Relaxed structures from a DFT study of Rh-Si divacancy in RhSi (Pnma)

They can include metastable forms and reference structures, such as a clean host or a free molecule. Learned potentials proposed many of the starting structures, and made any amorphous part.

A periodic cell (47 Rh and 47 Si atoms), relaxed in r2SCAN:
94
Lattice="0 -9.2694 6.3786 0 9.2694 6.3786 -11.0889 0 -6.3786" pbc="T T T"
Rh -11.079 0.784 -5.104
Si -10.127 -2.309 -2.845
Si -10.115 0.766 -2.844
Si -10.094 3.869 -2.83
Rh -8.361 -3.83 -1.905
Rh -8.387 -0.77 -1.908
Rh -8.357 2.305 -1.9
Rh -5.598 -0.754 -1.343
Rh -5.582 2.307 -1.289
Si -7.314 -5.385 -0.378
Si -7.304 -2.291 -0.36
Si -7.299 0.766 -0.358
Si -7.316 3.863 -0.376
Si -1.827 0.697 -0.297
Si -9.381 -0.764 0.345
Si -9.36 -6.941 0.352
Si -9.366 -3.843 0.353
Si -9.367 2.316 0.354
Si -3.813 2.256 0.361
Si -9.356 5.408 0.356
Si -3.815 -3.782 0.457
Rh -5.547 -5.409 1.289
Rh -5.53 -2.427 1.318
Rh -5.552 0.885 1.328
Rh -5.55 3.879 1.291
Rh -8.322 -8.482 1.892
Rh -8.326 -5.389 1.889
Rh -8.34 -2.29 1.883
Rh -8.338 0.771 1.881
Rh -8.329 3.861 1.893
Rh -2.781 3.905 1.893
Rh -8.347 6.959 1.884
Rh -2.72 0.852 1.959
Si -6.59 -6.947 2.826
Si -6.599 -3.853 2.821
Si -1.113 -3.828 2.764
Si -6.533 -0.775 2.762
Si -1.11 -0.785 2.769
Si -6.598 2.329 2.828
Si -1.062 2.325 2.819
Si -6.59 5.418 2.828
Si -6.599 8.508 2.838
Si -4.537 -8.502 3.54
Si -4.541 -5.409 3.549
Si -10.087 -2.299 3.539
Si -4.472 -2.315 3.457
Si -4.532 0.744 3.536
Si -10.086 0.789 3.531
Si -10.112 3.88 3.541
Si -4.548 6.992 3.546
Si -4.555 3.892 3.556
Rh -2.82 -3.876 4.436
Rh -2.822 -0.816 4.416
Rh -2.769 8.507 4.446
Rh -2.812 -7.007 4.488
Rh -8.357 -3.858 4.47
Rh -8.328 -0.761 4.456
Rh -8.358 2.334 4.474
Rh -2.81 2.406 4.503
Rh -2.816 5.525 4.55
Rh -0.047 -6.952 5.078
Rh -5.584 -3.851 5.071
Rh -0.049 -3.859 5.075
Rh -5.569 -0.8 5.073
Rh -0.067 -0.773 5.077
Rh -5.58 2.321 5.073
Rh -0.042 2.323 5.07
Rh -5.575 5.446 5.098
Rh -0.037 5.435 5.083
Si -1.775 -5.426 6.009
Si -7.318 -2.307 6.001
Si -1.789 -2.326 5.993
Si -7.305 0.775 5.996
Si -1.792 0.781 5.974
Si -1.785 3.913 6.034
Si -1.721 7.055 6
Si -3.833 -3.859 6.718
Si -9.334 -0.752 6.725
Si -3.816 -0.784 6.722
Si -3.823 2.324 6.724
Rh -0.012 -5.401 7.668
Rh -5.563 -2.31 7.671
Rh -0.026 -2.319 7.66
Rh -5.555 0.781 7.668
Rh -0.024 0.779 7.652
Rh -0.011 3.873 7.656
Rh -0.067 6.974 7.66
Rh -2.786 0.778 8.241
Rh -2.789 -2.346 8.259
Rh -2.776 3.82 8.28
Si -1.053 -3.851 9.216
Si -1.051 -0.766 9.186
Si -1.041 2.313 9.202
Rh 0 -0.747 11.448
